Relaxed surfaces of LaMgSb2 (Pbcm)

Miller indices refer to the conventional cell with roughly a = 7.8 Å, b = 9.2 Å, c = 6.3 Å. A slab's termination, or an adsorbate's site, needn't be the most stable one. Unless it was free, the lattice is the bulk crystal's, which may come from another functional.

A (100) slab (8 La, 8 Mg and 16 Sb atoms), relaxed in r2SCAN+rVV10:
32
Lattice="6.2347 0 0 0 9.171 0 0 0 30.8199" pbc="T T F"
Sb 0 6.878 7.873
Sb 3.117 6.878 7.873
La 1.559 0.311 9.307
La 4.676 4.275 9.307
Mg 1.559 6.164 10.157
Mg 4.676 7.592 10.157
Sb 4.676 1.148 10.383
Sb 1.559 3.438 10.383
Sb 4.676 5.677 12.254
Sb 1.559 8.08 12.254
Mg 1.559 1.627 12.538
Mg 4.676 2.959 12.538
La 1.559 5.123 13.596
La 4.676 8.633 13.596
Sb 0 2.293 14.842
Sb 3.117 2.293 14.842
Sb 0 6.878 15.978
Sb 3.117 6.878 15.978
La 1.559 0.538 17.224
La 4.676 4.048 17.224
Mg 1.559 6.212 18.282
Mg 4.676 7.544 18.282
Sb 4.676 1.091 18.566
Sb 1.559 3.494 18.566
Sb 4.676 5.733 20.437
Sb 1.559 8.023 20.437
Mg 1.559 1.579 20.663
Mg 4.676 3.007 20.663
La 1.559 4.896 21.513
La 4.676 8.86 21.513
Sb 0 2.293 22.947
Sb 3.117 2.293 22.947

A (102) slab (16 La, 16 Mg and 32 Sb atoms), relaxed in r2SCAN+rVV10 with the first 32 atoms held:
64
Lattice="9.171 0 0 0 17.4356 0 0 0 25.9585" pbc="T T F"
La 8.617 8.658 10.731
La 5.14 17.376 10.731
Mg 2.971 7.718 11.091
Mg 1.614 16.436 11.091
Sb 5.666 7.37 11.224
Sb 8.091 16.087 11.224
Sb 6.878 2.744 11.326
Sb 6.878 11.462 11.326
Sb 2.293 1.714 11.721
Sb 2.293 10.432 11.721
Sb 1.08 5.807 11.823
Sb 3.505 14.525 11.823
Mg 7.557 5.459 11.956
Mg 6.2 14.176 11.956
La 4.031 4.519 12.316
La 0.554 13.237 12.316
La 8.617 1.055 13.642
La 5.14 9.773 13.642
Mg 2.971 0.115 14.002
Mg 1.614 8.833 14.002
Sb 8.091 8.484 14.136
Sb 5.666 17.202 14.136
Sb 6.878 3.859 14.238
Sb 6.878 12.577 14.238
Sb 2.293 2.829 14.632
Sb 2.293 11.547 14.632
Sb 3.505 6.922 14.734
Sb 1.08 15.639 14.734
Mg 6.2 6.573 14.867
Mg 7.557 15.291 14.867
La 0.554 5.634 15.227
La 4.031 14.351 15.227
Sb 8.022 6.17 8.138
Sb 5.734 14.888 8.138
La 5.156 7.567 8.188
La 8.601 16.285 8.188
Sb 7.064 1.641 8.638
Mg 1.476 6.703 8.598
Sb 6.692 10.359 8.638
Mg 3.109 15.42 8.598
Mg 6.136 4.195 8.705
Sb 3.467 4.82 8.74
Mg 7.62 12.913 8.705
Sb 1.118 13.537 8.74
Sb 2.357 0.693 8.895
Sb 2.228 9.411 8.895
La 0.55 3.471 9.494
La 4.036 12.189 9.494
La 5.135 2.102 16.464
La 8.621 10.82 16.464
Sb 6.943 4.88 17.063
Sb 6.814 13.598 17.063
Sb 8.053 0.754 17.219
Sb 5.704 9.472 17.219
Mg 1.551 1.379 17.253
Sb 2.479 3.932 17.321
Mg 3.035 10.096 17.253
Sb 2.107 12.65 17.321
Mg 7.695 7.589 17.361
Mg 6.062 16.307 17.361
La 4.015 6.724 17.77
Sb 1.149 8.121 17.821
La 0.57 15.442 17.77
Sb 3.437 16.839 17.821

A (001) slab (8 La, 8 Mg and 16 Sb atoms), relaxed in r2SCAN+rVV10 with the first 14 atoms held:
32
Lattice="8.1414 0 0 0 9.171 0 0 0 28.1094" pbc="T T F"
Sb 4.907 1.08 12.496
Mg 2.861 2.971 12.496
La 6.287 4.031 12.496
Sb 3.234 5.666 12.496
Mg 5.28 7.557 12.496
La 1.855 8.617 12.496
Sb 0.551 2.293 14.055
Sb 7.59 6.878 14.055
La 6.287 0.554 15.613
Mg 2.861 1.614 15.613
Sb 4.907 3.505 15.613
La 1.855 5.14 15.613
Mg 5.28 6.2 15.613
Sb 3.234 8.091 15.613
Sb 0.17 2.76 8.123
Mg 2.607 1.572 8.787
Sb 3.329 8.091 9.157
Sb 4.627 3.472 9.439
Mg 5.255 6.137 9.493
La 6.153 0.675 9.576
La 1.872 5.149 9.553
Sb 0.547 2.233 10.938
Sb 7.564 6.914 10.907
Sb 0.577 2.257 17.203
Sb 7.594 6.938 17.171
La 1.989 8.496 18.533
Mg 2.887 3.034 18.616
La 6.27 4.022 18.556
Sb 3.515 5.699 18.67
Sb 4.812 1.08 18.953
Mg 5.534 7.599 19.322
Sb 7.971 6.411 19.987
